Relaxed structures from a DFT study of N on O's site in amorphous In-Ga-Zn oxide (In:Ga:Zn = 5:1:6)

They can include metastable forms and reference structures, such as a clean host or a free molecule. Learned potentials proposed many of the starting structures, and made any amorphous part.

A periodic cell (Ga6In30NO89Zn36, charge +1), relaxed in r2SCAN:
162
Lattice="12.7547 0 0 0 12.7547 0 0 0 12.7547" pbc="T T T"
Zn 12.487 8.407 0.042
In 7.553 11.224 0.055
O 2.098 1.091 0.226
In 8.831 2.435 0.248
O 10.724 1.206 0.308
Zn 4.713 10.138 0.308
Zn 10.29 5.968 0.367
O 7.983 0.455 0.554
O 0.819 4.187 0.558
Zn 9.804 9.313 0.571
O 6.859 3.112 0.746
In 11.746 3.12 0.952
O 3.295 11.36 1.037
O 6.853 7.221 1.37
Zn 3.006 4.642 1.464
In 6.406 5.079 1.455
O 0.306 12.069 1.497
O 9.946 7.602 1.588
O 3.535 8.561 1.604
O 6.234 9.982 1.612
O 9.099 10.89 1.594
O 0.276 7.641 1.736
O 4.75 1.167 1.75
Zn 0.417 5.645 1.865
In 9.944 0.06 1.955
In 6.783 1.216 2.093
In 1.278 1.18 2.154
O 11.489 4.789 2.316
O 8.949 1.963 2.411
O 4.706 4.818 2.596
In 5.327 8.333 2.592
O 2.323 2.9 2.732
O 8.111 5.019 2.691
Ga 2.997 11.075 2.808
O 2.081 5.739 2.852
Zn 7.652 10.41 2.941
O 12.104 1.664 3.004
In 8.392 7.052 3.013
In 1.997 7.872 3.075
In 11.473 7.935 3.126
In 4.351 2.663 3.35
O 1.672 9.942 3.417
In 12.752 11.321 3.427
O 7.127 12.256 3.427
N 11.424 0.392 3.463
O 11.168 9.917 3.582
O 2.028 12.566 3.584
O 6.404 2.557 3.677
In 8.315 3.315 3.906
O 4.399 10.71 3.918
O 6.293 6.983 3.98
Zn 1.692 4.129 4.131
Ga 11.216 4.866 4.155
O 10.255 6.576 4.217
O 8.19 8.954 4.186
O 3.731 7.827 4.329
Zn 5.426 12.267 4.495
In 4.512 5.838 4.577
O 0.322 7.684 4.558
O 4.259 1.104 4.844
Zn 8.173 0.151 4.865
O 9.985 3.853 4.997
O 3.543 4.053 4.961
O 0.11 4.726 4.964
Zn 9.756 9.984 4.995
Ga 2.587 0.406 5.238
Zn 11.183 12.7 5.441
O 8.308 1.869 5.647
Zn 12.692 9.347 5.567
In 3.506 9.648 5.568
O 12.674 11.358 5.639
In 6.708 7.932 5.793
O 9.359 11.716 5.804
O 1.757 1.827 6.014
Zn 0.443 6.356 6.019
Zn 10.062 7.117 6.117
O 5.528 9.53 6.206
O 10.827 8.925 6.261
O 6.351 12.518 6.264
Zn 9.989 2.483 6.436
Zn 3.399 2.818 6.45
O 3.024 11.734 6.383
O 5.081 6.479 6.624
O 1.68 9.296 6.559
O 6.513 3.875 6.841
O 8.217 6.868 6.775
O 11.231 1.143 6.934
In 6.628 1.82 6.955
O 11.486 6.206 7.017
Zn 8.151 4.859 7.207
Zn 0.326 1.841 7.307
Zn 1.208 11.278 7.259
Zn 7.956 11.765 7.307
Zn 4.595 12.418 7.307
O 1.724 6.558 7.551
Zn 3.561 7.206 7.667
O 4.621 1.574 7.778
O 9.638 3.81 7.835
O 3.401 3.927 8.024
Ga 11.24 4.707 7.957
Zn 10.877 9.03 8.136
Zn 5.815 9.832 8.107
O 0.027 3.642 8.177
In 5.407 4.995 8.239
Zn 1.135 8.383 8.232
O 0.557 0.108 8.292
O 7.699 10.155 8.271
Zn 1.746 4.814 8.506
O 4.068 8.91 8.528
Zn 11.326 12.619 8.516
O 7.484 0.651 8.562
Zn 8.015 7.233 8.833
O 4.918 11.433 8.957
O 7.512 5.356 9.075
O 1.389 10.283 9.092
O 10.76 10.803 9.113
Ga 3.933 2.463 9.271
O 12.322 8.273 9.335
O 4.207 6.339 9.442
O 9.633 8.12 9.373
O 10.998 5.071 9.816
Zn 1.554 0.204 9.918
O 10.628 1.039 9.942
In 3.296 10.353 9.937
Zn 8.762 1.022 9.968
O 2.365 1.959 10.004
O 5.021 3.809 9.982
Zn 4.969 7.992 10.082
O 6.833 8.122 10.105
In 8.834 9.989 10.064
Zn 12.42 3.705 10.163
In 6.196 12.506 10.176
In 9.01 4.567 10.406
Zn 11.024 7.083 10.361
In 12.418 10.159 10.412
O 1.495 4.628 10.475
O 8.149 11.903 10.777
O 8.114 2.719 10.944
O 5.095 1.367 10.967
O 2.838 12.013 11.096
O 0.013 12.202 11.162
In 3.937 5.386 11.27
Ga 11.608 0.843 11.457
O 4.135 9.095 11.467
O 12.561 2.433 11.571
In 6.016 3.162 11.639
O 9.001 6.269 11.637
In 1.913 2.868 11.863
Zn 0.821 5.772 11.88
In 7.3 7.375 12.025
O 1.222 9.496 12.04
O 11.153 9.549 11.992
O 5.963 5.511 12.11
O 11.91 6.644 12.074
O 8.249 9.35 12.07
O 5.612 11.654 12.1
O 2.567 6.403 12.468
O 3.731 3.726 12.572
Zn 2.696 8.296 12.59
In 4.109 0.387 12.662
O 10.15 4.017 12.671
In 1.435 11.529 12.663

A periodic cell (Ga6In30NO89Zn36, charge +1), relaxed in HSE06:
162
Lattice="12.7547 0 0 0 12.7547 0 0 0 12.7547" pbc="T T T"
Zn 12.5 8.404 0.042
In 7.568 11.243 0.046
O 2.112 1.107 0.229
O 10.729 1.22 0.311
In 8.832 2.443 0.255
Zn 4.726 10.16 0.316
Zn 10.308 5.981 0.36
O 7.99 0.468 0.551
O 0.817 4.182 0.55
Zn 9.807 9.332 0.571
O 6.868 3.118 0.735
In 11.749 3.133 0.925
O 3.3 11.363 1.048
O 6.858 7.204 1.361
Zn 3.005 4.601 1.481
In 6.408 5.067 1.46
O 0.348 12.061 1.497
O 9.946 7.614 1.595
O 3.53 8.533 1.621
O 6.228 9.951 1.622
O 9.092 10.918 1.589
O 4.762 1.18 1.743
O 0.267 7.634 1.746
In 9.944 0.078 1.946
Zn 0.422 5.643 1.859
In 6.785 1.216 2.083
In 1.297 1.167 2.152
O 11.498 4.776 2.303
O 8.94 1.959 2.405
O 4.712 4.817 2.594
In 5.327 8.299 2.56
O 2.335 2.886 2.733
O 8.086 5.034 2.716
O 2.085 5.739 2.842
Ga 2.979 11.073 2.813
Zn 7.64 10.415 2.931
O 12.119 1.624 2.975
In 8.396 7.057 3.003
In 1.987 7.869 3.083
In 11.475 7.934 3.13
In 4.361 2.662 3.35
N 11.433 0.386 3.427
O 1.65 9.938 3.389
In 12.742 11.319 3.41
O 7.109 12.264 3.422
O 6.409 2.567 3.645
O 11.174 9.908 3.579
O 2.028 12.568 3.589
In 8.313 3.309 3.889
O 4.368 10.724 3.939
O 6.263 6.992 3.968
Zn 1.7 4.13 4.124
Ga 11.218 4.859 4.136
O 10.261 6.57 4.205
O 8.184 8.939 4.169
O 3.699 7.818 4.348
Zn 5.415 12.276 4.495
In 4.493 5.846 4.567
O 0.318 7.687 4.557
O 4.257 1.117 4.839
Zn 8.141 0.152 4.876
O 9.994 3.822 4.945
O 0.11 4.736 4.944
O 3.553 4.061 4.95
Zn 9.756 9.974 4.991
Ga 2.592 0.41 5.235
Zn 11.184 12.689 5.419
O 8.282 1.876 5.644
Zn 12.694 9.355 5.556
In 3.506 9.648 5.567
O 12.678 11.358 5.619
In 6.688 7.904 5.783
O 9.339 11.711 5.788
O 1.77 1.824 6.019
Zn 0.43 6.355 6.021
Zn 10.06 7.117 6.108
O 5.513 9.488 6.221
O 10.824 8.925 6.267
O 6.347 12.523 6.273
Zn 9.983 2.476 6.407
Zn 3.41 2.824 6.439
O 3.031 11.747 6.384
O 5.083 6.454 6.619
O 1.688 9.313 6.559
O 8.204 6.878 6.772
O 11.227 1.134 6.913
O 6.511 3.858 6.887
In 6.641 1.814 6.988
O 11.476 6.202 7.02
Zn 8.143 4.862 7.222
Zn 0.318 1.835 7.287
Zn 1.216 11.286 7.252
Zn 7.949 11.754 7.31
Zn 4.59 12.434 7.323
O 1.726 6.569 7.559
Zn 3.578 7.187 7.679
O 4.628 1.586 7.785
O 9.643 3.81 7.788
O 3.397 3.933 8.022
Ga 11.229 4.704 7.952
Zn 10.869 9.046 8.145
Zn 5.799 9.837 8.109
O 0.01 3.642 8.165
Zn 1.152 8.399 8.24
O 0.559 0.11 8.294
In 5.414 4.987 8.254
O 7.683 10.162 8.302
Zn 1.735 4.819 8.507
Zn 11.334 12.632 8.523
O 7.476 0.648 8.579
O 4.058 8.901 8.556
Zn 8.013 7.244 8.845
O 4.913 11.438 8.972
O 7.527 5.359 9.086
O 1.395 10.293 9.11
O 10.758 10.807 9.132
Ga 3.916 2.489 9.252
O 12.325 8.296 9.331
O 9.628 8.134 9.387
O 4.232 6.32 9.456
O 10.969 5.061 9.808
Zn 1.554 0.202 9.926
In 3.296 10.355 9.949
Zn 8.757 1.028 9.983
O 10.624 1.024 9.958
O 2.388 1.947 10.021
O 5.026 3.794 9.988
Zn 12.405 3.693 10.149
Zn 4.959 7.992 10.098
O 6.822 8.095 10.136
In 8.838 10.001 10.069
In 6.189 12.502 10.189
Zn 11.045 7.085 10.339
In 8.998 4.587 10.432
In 12.418 10.163 10.421
O 1.458 4.601 10.461
O 8.137 11.906 10.778
O 5.128 1.356 11.01
O 8.127 2.738 10.953
O 2.845 12.009 11.107
O 0.017 12.201 11.173
In 3.973 5.385 11.29
Ga 11.612 0.84 11.465
O 4.141 9.117 11.475
O 12.559 2.429 11.571
In 6.03 3.15 11.634
O 8.992 6.267 11.659
In 1.909 2.87 11.856
Zn 0.838 5.769 11.861
In 7.315 7.382 12.038
O 1.227 9.502 12.044
O 11.175 9.565 12.011
O 5.972 5.495 12.122
O 11.923 6.646 12.059
O 8.252 9.369 12.067
O 5.63 11.665 12.122
O 2.576 6.425 12.402
O 3.71 3.735 12.563
Zn 2.712 8.308 12.593
In 4.112 0.392 12.671
O 10.144 4.016 12.68
In 1.449 11.521 12.66

A periodic cell (Ga6In30NO89Zn36, net moment 1 μB), relaxed in r2SCAN:
162
Lattice="12.7547 0 0 0 12.7547 0 0 0 12.7547" pbc="T T T"
Zn 12.454 8.424 0.05
In 7.579 11.401 0.023
In 1.307 11.591 0.01
O 7.314 0.718 0.167
O 2.031 1.073 0.241
In 8.769 2.318 0.198
Zn 4.718 10.119 0.37
O 0.917 4.306 0.491
Zn 10.283 6.06 0.468
Zn 9.796 9.476 0.622
O 6.895 3.281 0.725
In 11.772 3.407 0.753
O 3.196 11.364 1.081
In 6.431 5.176 1.449
Zn 3.05 4.63 1.471
O 6.904 7.318 1.465
O 9.135 11.138 1.513
O 9.951 7.734 1.63
O 3.588 8.587 1.63
O 0.011 12.073 1.615
O 4.713 1.173 1.717
O 0.346 7.745 1.735
O 6.233 10.065 1.677
Zn 0.528 5.761 1.786
In 10.583 0.213 1.867
In 6.763 1.109 2.125
In 1.205 1.306 2.145
O 12.013 1.95 2.143
O 11.468 5.133 2.142
O 8.923 1.749 2.282
O 4.74 4.832 2.608
O 2.354 2.947 2.725
O 8.153 5.048 2.693
In 5.379 8.414 2.68
O 2.145 5.788 2.834
Zn 7.772 10.491 2.879
Ga 2.978 11.154 2.869
In 8.411 7.086 3.056
In 2.051 7.922 3.094
In 11.512 7.887 3.127
In 4.377 2.667 3.329
O 1.684 9.986 3.486
O 7.214 12.272 3.51
O 6.425 2.553 3.625
In 12.71 11.283 3.592
O 1.892 12.634 3.59
In 8.366 3.232 3.745
O 11.178 9.833 3.663
N 10.774 12.586 3.917
Ga 11.234 4.886 4
O 6.314 6.98 4.036
O 4.383 10.767 3.957
Zn 1.746 4.192 4.116
O 8.176 8.976 4.156
O 10.262 6.555 4.256
O 3.775 7.852 4.35
Zn 8.79 0.112 4.535
Zn 5.543 12.246 4.549
O 10.172 3.596 4.64
In 4.548 5.838 4.587
O 0.374 7.641 4.553
O 4.272 1.081 4.777
O 0.107 4.743 4.855
O 3.563 4.06 4.982
Zn 9.722 9.875 5.036
Ga 2.607 0.439 5.228
O 8.362 1.755 5.508
In 3.519 9.663 5.596
Zn 12.735 9.219 5.651
O 12.734 11.216 5.772
In 6.697 7.897 5.865
Zn 11.109 12.27 5.862
O 1.783 1.853 6.024
Zn 0.471 6.298 6.015
O 9.247 11.519 5.971
Zn 10.069 2.41 6.228
Zn 10.089 7.065 6.166
O 5.522 9.505 6.247
O 10.858 8.871 6.308
O 2.984 11.749 6.374
O 6.215 12.469 6.354
Zn 3.431 2.84 6.495
O 1.739 9.22 6.613
O 5.108 6.439 6.658
In 6.675 1.75 6.831
O 8.236 6.859 6.815
O 11.27 1.095 6.908
O 6.533 3.815 6.872
O 11.549 6.203 7.05
Zn 8.151 4.821 7.242
Zn 0.34 1.81 7.305
Zn 1.269 11.23 7.34
Zn 7.822 11.728 7.265
Zn 4.514 12.448 7.368
O 9.707 3.795 7.527
O 1.748 6.51 7.558
Zn 3.59 7.164 7.709
O 4.61 1.605 7.765
Ga 11.234 4.677 7.933
O 3.441 3.926 8.092
O 0.023 3.615 8.155
Zn 10.898 9.015 8.178
Zn 5.752 9.818 8.159
O 0.587 0.094 8.322
In 5.447 4.932 8.296
Zn 1.159 8.324 8.283
O 7.613 10.172 8.347
O 7.448 0.66 8.541
Zn 1.757 4.775 8.523
Zn 11.358 12.608 8.544
O 4.041 8.877 8.593
Zn 8.018 7.219 8.879
O 4.838 11.428 8.99
O 7.57 5.33 9.107
O 1.398 10.249 9.135
O 10.789 10.8 9.129
Ga 3.978 2.426 9.328
O 9.634 8.133 9.398
O 12.339 8.244 9.383
O 4.27 6.307 9.462
O 10.652 1.163 9.791
O 10.903 5.025 9.787
Zn 8.772 1.068 9.885
Zn 1.563 0.204 9.96
O 2.35 1.972 10.01
In 3.288 10.336 10.03
Zn 12.368 3.681 10.127
O 5.083 3.775 10.085
Zn 4.99 7.973 10.13
O 6.856 8.145 10.132
In 8.811 9.997 10.078
In 6.211 12.465 10.145
O 1.403 4.593 10.447
Zn 10.991 7.062 10.39
In 12.427 10.154 10.441
In 8.959 4.614 10.605
O 8.184 11.947 10.736
O 4.977 1.28 10.87
O 8.084 2.711 10.893
O 2.763 11.99 11.172
O 12.733 12.227 11.177
Ga 11.537 0.86 11.349
In 4.064 5.399 11.329
O 4.137 9.069 11.512
O 12.491 2.453 11.602
In 6.006 2.897 11.71
O 9.023 6.384 11.723
Zn 0.865 5.845 11.793
In 1.906 2.887 11.853
O 11.134 9.56 11.999
O 5.555 11.556 12.037
O 11.917 6.637 12.085
In 7.307 7.509 12.103
O 8.233 9.46 12.11
O 1.201 9.555 12.106
O 5.956 5.782 12.178
O 2.597 6.454 12.382
O 3.748 3.712 12.578
O 10.014 4.021 12.622
Zn 2.684 8.331 12.637
In 4.081 0.307 12.66
O 10.326 0.872 12.692

A periodic cell (Ga6In30NO89Zn36, net moment 1 μB), relaxed in HSE06:
162
Lattice="12.7547 0 0 0 12.7547 0 0 0 12.7547" pbc="T T T"
Zn 12.468 8.426 0.05
In 1.318 11.589 0.013
O 7.332 0.765 0.152
O 2.04 1.078 0.241
In 8.793 2.348 0.204
Zn 4.742 10.148 0.375
O 0.918 4.32 0.487
Zn 10.3 6.078 0.455
Zn 9.792 9.483 0.613
O 6.925 3.338 0.661
In 11.792 3.422 0.757
O 3.201 11.369 1.092
In 6.425 5.185 1.444
Zn 3.04 4.599 1.488
O 6.924 7.315 1.472
O 9.112 11.148 1.498
O 9.959 7.74 1.634
O 0.025 12.078 1.613
O 4.737 1.198 1.68
O 0.336 7.741 1.747
O 3.564 8.552 1.658
O 6.19 10.024 1.713
Zn 0.53 5.768 1.788
In 10.594 0.247 1.864
In 6.772 1.11 2.108
In 1.217 1.294 2.135
O 12.035 1.95 2.116
O 11.476 5.126 2.146
O 8.924 1.765 2.272
O 4.742 4.83 2.604
O 2.361 2.927 2.73
O 8.121 5.061 2.717
In 5.363 8.364 2.657
O 2.144 5.783 2.841
Zn 7.741 10.482 2.854
Ga 2.961 11.144 2.874
In 8.415 7.091 3.046
In 2.036 7.917 3.109
In 11.51 7.888 3.13
In 4.385 2.663 3.319
O 1.655 9.984 3.455
O 7.194 12.278 3.485
O 6.431 2.566 3.571
In 12.702 11.283 3.577
O 1.888 12.636 3.587
In 8.361 3.238 3.73
O 11.19 9.826 3.668
N 10.765 12.579 3.89
Ga 11.234 4.885 3.998
O 6.278 6.978 4.032
O 4.344 10.785 3.991
Zn 1.748 4.178 4.118
O 8.177 8.963 4.131
O 10.266 6.554 4.248
O 3.745 7.841 4.372
Zn 8.759 0.112 4.532
Zn 5.535 12.256 4.546
O 10.169 3.585 4.606
In 4.519 5.837 4.575
O 0.366 7.642 4.556
O 4.271 1.089 4.758
O 0.105 4.743 4.851
O 3.571 4.055 4.976
Zn 9.713 9.859 5.025
Ga 2.613 0.44 5.217
O 8.341 1.763 5.5
Zn 12.726 9.232 5.636
In 3.519 9.659 5.603
O 12.73 11.226 5.751
Zn 11.097 12.264 5.845
In 6.656 7.843 5.869
O 9.234 11.514 5.948
O 1.796 1.849 6.021
Zn 0.459 6.297 6.021
Zn 10.063 2.408 6.205
Zn 10.083 7.068 6.161
O 10.849 8.874 6.315
O 5.505 9.452 6.275
O 2.987 11.762 6.375
O 6.214 12.474 6.355
Zn 3.439 2.841 6.5
O 1.737 9.242 6.61
O 5.103 6.4 6.656
O 8.219 6.864 6.816
O 11.262 1.085 6.895
In 6.689 1.739 6.86
O 6.538 3.791 6.919
O 11.538 6.201 7.053
Zn 0.334 1.802 7.283
Zn 8.148 4.82 7.261
Zn 1.271 11.239 7.329
Zn 7.819 11.711 7.256
Zn 4.515 12.451 7.374
O 9.716 3.803 7.493
O 1.75 6.513 7.571
Zn 3.607 7.13 7.734
O 4.619 1.605 7.775
Ga 11.232 4.673 7.928
O 0.01 3.608 8.146
O 3.449 3.917 8.109
Zn 10.894 9.032 8.185
Zn 5.736 9.799 8.177
O 0.594 0.097 8.323
In 5.454 4.909 8.319
Zn 1.181 8.339 8.288
O 7.59 10.2 8.39
Zn 1.755 4.768 8.53
O 7.448 0.656 8.552
O 4.023 8.853 8.632
Zn 11.375 12.622 8.557
Zn 8.014 7.222 8.896
O 4.828 11.418 8.997
O 7.581 5.328 9.122
O 1.403 10.263 9.149
O 10.79 10.806 9.146
Ga 3.987 2.422 9.336
O 9.63 8.142 9.408
O 12.345 8.268 9.375
O 4.298 6.276 9.478
O 10.665 1.158 9.809
O 10.891 5.02 9.778
Zn 8.782 1.07 9.888
Zn 1.564 0.204 9.971
O 2.376 1.96 10.036
In 3.282 10.333 10.041
Zn 12.35 3.658 10.118
O 5.103 3.753 10.109
O 6.842 8.136 10.145
In 8.816 10.001 10.08
In 6.215 12.437 10.131
Zn 4.974 7.958 10.166
O 1.366 4.564 10.439
Zn 11.022 7.066 10.36
In 12.429 10.16 10.448
In 8.965 4.628 10.615
O 8.188 11.954 10.727
O 4.998 1.255 10.864
O 8.124 2.722 10.887
O 2.774 11.984 11.184
O 12.74 12.227 11.188
Ga 11.544 0.857 11.367
In 4.085 5.384 11.351
O 4.148 9.103 11.528
O 12.492 2.448 11.614
In 6.064 2.83 11.68
O 8.995 6.369 11.747
Zn 0.873 5.843 11.771
In 1.899 2.892 11.85
O 11.152 9.577 12.012
O 11.924 6.649 12.067
In 7.311 7.524 12.11
O 8.226 9.48 12.099
O 1.204 9.566 12.112
O 5.595 11.585 12.061
O 5.916 5.865 12.215
O 2.596 6.486 12.298
O 3.713 3.724 12.579
O 10.044 4.022 12.623
Zn 2.703 8.342 12.645
In 4.08 0.309 12.655
O 10.319 0.866 12.695
In 7.624 11.452 12.748

A periodic cell (Ga6In30NO89Zn36, charge -1), relaxed in r2SCAN:
162
Lattice="12.7547 0 0 0 12.7547 0 0 0 12.7547" pbc="T T T"
O 10.355 0.959 0.047
Zn 12.393 8.408 0.026
In 7.584 11.46 0.026
In 1.295 11.586 0.022
O 7.267 0.802 0.155
O 2.046 1.069 0.226
In 8.765 2.382 0.216
Zn 10.223 6.091 0.377
Zn 4.711 10.11 0.357
O 0.923 4.332 0.458
O 6.897 3.378 0.628
Zn 9.729 9.456 0.617
In 11.777 3.469 0.734
O 3.193 11.342 1.086
In 6.394 5.216 1.411
Zn 3.045 4.573 1.487
O 6.909 7.338 1.45
O 9.029 11.063 1.501
O 9.924 7.686 1.579
O 3.535 8.528 1.632
O 0.031 12.157 1.6
O 4.719 1.175 1.666
O 0.357 7.706 1.676
O 6.144 10.049 1.712
Zn 0.582 5.745 1.77
In 10.629 0.461 2.038
In 6.755 1.08 2.148
In 1.211 1.281 2.135
O 12.078 2.102 2.194
O 11.509 5.17 2.181
O 8.874 1.827 2.283
O 4.733 4.805 2.597
O 2.35 2.935 2.711
O 8.096 5.04 2.697
In 5.333 8.382 2.669
O 2.169 5.766 2.861
Zn 7.725 10.451 2.871
Ga 2.908 11.126 2.879
In 8.393 7.074 3.043
In 11.512 7.724 3.068
In 2.019 7.922 3.106
In 4.355 2.632 3.322
O 1.561 9.98 3.391
In 12.546 11.262 3.541
O 7.172 12.245 3.514
O 6.39 2.532 3.623
O 1.882 12.622 3.586
O 11.215 9.635 3.66
In 8.309 3.247 3.782
N 10.722 12.461 3.91
Ga 11.232 4.828 4.013
O 6.264 6.945 4.009
O 4.308 10.735 3.991
Zn 1.721 4.15 4.122
O 8.146 8.943 4.163
O 10.224 6.491 4.253
O 3.748 7.851 4.367
Zn 8.819 0.003 4.521
O 0.372 7.556 4.533
O 10.138 3.566 4.644
In 4.489 5.816 4.56
Zn 5.508 12.205 4.552
O 4.25 1.048 4.768
O 0.09 4.669 4.892
O 3.543 4.023 4.98
Zn 9.751 9.915 4.957
Ga 2.58 0.404 5.221
O 8.334 1.695 5.477
Zn 12.692 9.193 5.553
In 3.524 9.634 5.657
In 6.666 7.846 5.83
O 12.699 11.185 5.763
Zn 11.11 12.321 5.811
O 1.771 1.828 6.017
Zn 0.451 6.257 6.016
O 9.23 11.459 6.048
Zn 10.067 7.066 6.139
Zn 10.027 2.359 6.21
O 10.829 8.856 6.284
O 5.538 9.462 6.32
O 2.948 11.723 6.381
O 6.181 12.429 6.362
Zn 3.421 2.805 6.497
O 5.076 6.394 6.637
O 1.699 9.177 6.573
In 6.663 1.717 6.807
O 6.522 3.787 6.849
O 8.211 6.843 6.805
O 11.243 1.092 6.945
O 11.514 6.175 7.03
Zn 8.132 4.809 7.215
Zn 0.324 1.791 7.289
Zn 1.208 11.208 7.307
Zn 7.813 11.73 7.273
Zn 4.479 12.424 7.365
O 9.673 3.76 7.513
O 1.713 6.465 7.56
O 4.603 1.582 7.736
Zn 3.56 7.097 7.695
Ga 11.205 4.643 7.902
O 12.749 3.588 8.142
O 3.435 3.879 8.105
Zn 10.881 9.045 8.136
Zn 1.122 8.302 8.244
Zn 5.699 9.742 8.239
O 0.575 0.083 8.323
In 5.429 4.879 8.29
O 7.458 0.691 8.535
Zn 1.747 4.727 8.52
O 3.952 8.816 8.593
Zn 11.345 12.627 8.557
O 7.39 10.512 8.698
Zn 7.974 7.208 8.877
O 4.724 11.399 8.979
O 7.538 5.312 9.077
O 1.348 10.234 9.109
O 10.78 10.811 9.13
Ga 4.008 2.354 9.338
O 9.571 8.186 9.341
O 12.295 8.243 9.349
O 4.227 6.233 9.44
O 10.668 1.172 9.836
O 10.871 5.013 9.756
Zn 8.781 1.085 9.88
Zn 1.541 0.19 9.961
O 2.365 1.938 10.015
O 6.738 8.122 10.039
In 3.223 10.307 10.018
In 6.291 12.279 10.034
Zn 12.322 3.64 10.107
O 5.106 3.713 10.108
In 8.899 10.067 10.135
Zn 4.874 7.902 10.16
Zn 10.941 7.071 10.324
O 1.353 4.55 10.427
In 12.412 10.144 10.438
In 8.927 4.617 10.563
O 5.008 1.163 10.778
O 8.289 12.034 10.819
O 8.125 2.708 10.885
O 2.728 11.959 11.178
O 12.702 12.216 11.191
In 4.045 5.335 11.32
Ga 11.514 0.85 11.412
O 4.091 9.073 11.514
O 12.477 2.451 11.616
O 8.956 6.413 11.63
In 6.05 2.715 11.68
Zn 0.827 5.849 11.736
In 1.888 2.874 11.838
O 11.05 9.528 11.948
O 11.871 6.638 12.021
In 7.241 7.551 12.047
O 5.588 11.525 12.012
O 8.166 9.466 12.068
O 1.142 9.552 12.1
O 5.851 5.923 12.187
O 2.556 6.472 12.263
In 4.083 0.268 12.617
O 3.715 3.688 12.584
O 10.011 4.092 12.624
Zn 2.639 8.321 12.642

A periodic cell (Ga6In30NO89Zn36, charge -1), relaxed in HSE06:
162
Lattice="12.7547 0 0 0 12.7547 0 0 0 12.7547" pbc="T T T"
Zn 12.39 8.413 0.026
In 1.31 11.589 0.029
O 7.309 0.839 0.15
O 10.375 0.976 0.085
O 2.066 1.085 0.224
In 8.793 2.415 0.221
O 0.929 4.372 0.442
Zn 10.221 6.107 0.353
Zn 4.727 10.145 0.367
O 6.935 3.442 0.54
Zn 9.698 9.428 0.594
In 11.807 3.505 0.728
O 3.195 11.35 1.103
In 6.388 5.215 1.401
O 6.921 7.321 1.444
Zn 3.039 4.553 1.513
O 8.95 10.991 1.493
O 4.747 1.194 1.639
O 9.92 7.674 1.584
O 0.068 12.184 1.607
O 0.332 7.711 1.69
O 3.483 8.466 1.653
Zn 0.581 5.762 1.776
O 6.059 9.984 1.776
In 10.685 0.59 2.087
In 6.769 1.075 2.132
In 1.253 1.275 2.131
O 12.147 2.152 2.186
O 11.52 5.166 2.192
O 8.882 1.861 2.277
O 4.737 4.813 2.594
In 5.29 8.287 2.628
O 2.372 2.927 2.718
O 8.064 5.047 2.717
O 2.161 5.766 2.872
Zn 7.652 10.417 2.859
Ga 2.885 11.126 2.893
In 8.387 7.069 3.032
In 11.499 7.722 3.074
In 1.993 7.925 3.129
In 4.371 2.635 3.321
O 1.523 9.988 3.358
In 12.513 11.256 3.515
O 7.149 12.245 3.49
O 6.402 2.548 3.561
O 1.898 12.639 3.592
O 11.209 9.623 3.67
In 8.305 3.257 3.777
N 10.71 12.454 3.878
Ga 11.238 4.824 4.014
O 6.229 6.933 4.004
O 4.258 10.77 4.038
Zn 1.726 4.143 4.128
O 10.222 6.483 4.247
O 8.13 8.911 4.168
O 3.72 7.844 4.386
O 0.357 7.56 4.538
Zn 8.799 12.747 4.501
O 10.143 3.546 4.609
In 4.469 5.816 4.564
Zn 5.499 12.222 4.554
O 4.259 1.074 4.772
O 0.091 4.671 4.895
O 3.555 4.022 4.977
Zn 9.736 9.893 4.959
Ga 2.597 0.405 5.223
O 8.314 1.698 5.465
Zn 12.683 9.21 5.543
In 3.532 9.633 5.673
O 12.695 11.196 5.74
In 6.649 7.824 5.812
Zn 11.104 12.331 5.781
O 1.785 1.825 6.019
Zn 0.44 6.26 6.026
O 9.217 11.457 6.019
Zn 10.06 7.066 6.135
Zn 10.017 2.354 6.193
O 10.822 8.854 6.293
O 5.521 9.408 6.37
O 2.956 11.74 6.399
O 6.184 12.429 6.365
Zn 3.439 2.797 6.498
O 5.079 6.363 6.632
O 1.702 9.203 6.571
In 6.679 1.699 6.835
O 8.194 6.846 6.798
O 11.233 1.083 6.94
O 6.525 3.758 6.886
O 11.502 6.173 7.036
Zn 8.124 4.809 7.224
Zn 0.32 1.784 7.269
Zn 1.208 11.219 7.296
Zn 7.806 11.7 7.261
Zn 4.493 12.411 7.387
O 9.677 3.769 7.478
O 1.719 6.47 7.567
Zn 3.58 7.068 7.709
O 4.619 1.571 7.755
Ga 11.203 4.638 7.895
O 12.735 3.581 8.131
O 3.443 3.862 8.115
Zn 10.886 9.052 8.145
O 0.583 0.09 8.327
In 5.434 4.858 8.302
Zn 1.164 8.325 8.256
Zn 5.708 9.684 8.294
O 7.466 0.677 8.545
Zn 1.75 4.722 8.521
O 3.912 8.792 8.636
Zn 11.365 12.638 8.572
O 7.407 10.5 8.704
Zn 7.964 7.213 8.874
O 4.746 11.37 8.997
O 7.544 5.309 9.083
O 1.354 10.259 9.129
O 10.786 10.812 9.145
Ga 4.018 2.35 9.345
O 9.57 8.179 9.346
O 12.313 8.267 9.342
O 4.248 6.197 9.443
O 10.86 5.004 9.746
Zn 8.801 1.08 9.876
O 10.688 1.16 9.867
Zn 1.542 0.191 9.974
O 2.394 1.926 10.044
O 6.69 8.112 10.01
In 3.224 10.313 10.029
In 6.303 12.261 10.031
Zn 12.309 3.613 10.094
O 5.122 3.694 10.123
In 8.915 10.065 10.128
Zn 4.823 7.878 10.202
Zn 10.977 7.072 10.285
O 1.321 4.52 10.412
In 12.416 10.15 10.45
In 8.93 4.629 10.559
O 5.037 1.145 10.782
O 8.297 12.031 10.806
O 8.175 2.713 10.873
O 2.743 11.958 11.193
O 12.712 12.219 11.211
In 4.049 5.321 11.326
Ga 11.527 0.85 11.447
O 4.1 9.115 11.534
O 12.485 2.453 11.632
In 6.122 2.671 11.634
O 8.906 6.388 11.647
Zn 0.827 5.855 11.698
In 1.884 2.885 11.835
O 11.047 9.54 11.949
O 11.866 6.65 12.001
In 7.221 7.556 12.025
O 8.143 9.462 12.027
O 5.63 11.557 12.046
O 2.548 6.535 12.111
O 1.129 9.572 12.112
O 5.792 5.995 12.214
In 4.087 0.278 12.616
O 3.674 3.719 12.588
O 10.042 4.097 12.627
Zn 2.643 8.34 12.643
In 7.629 11.497 12.75
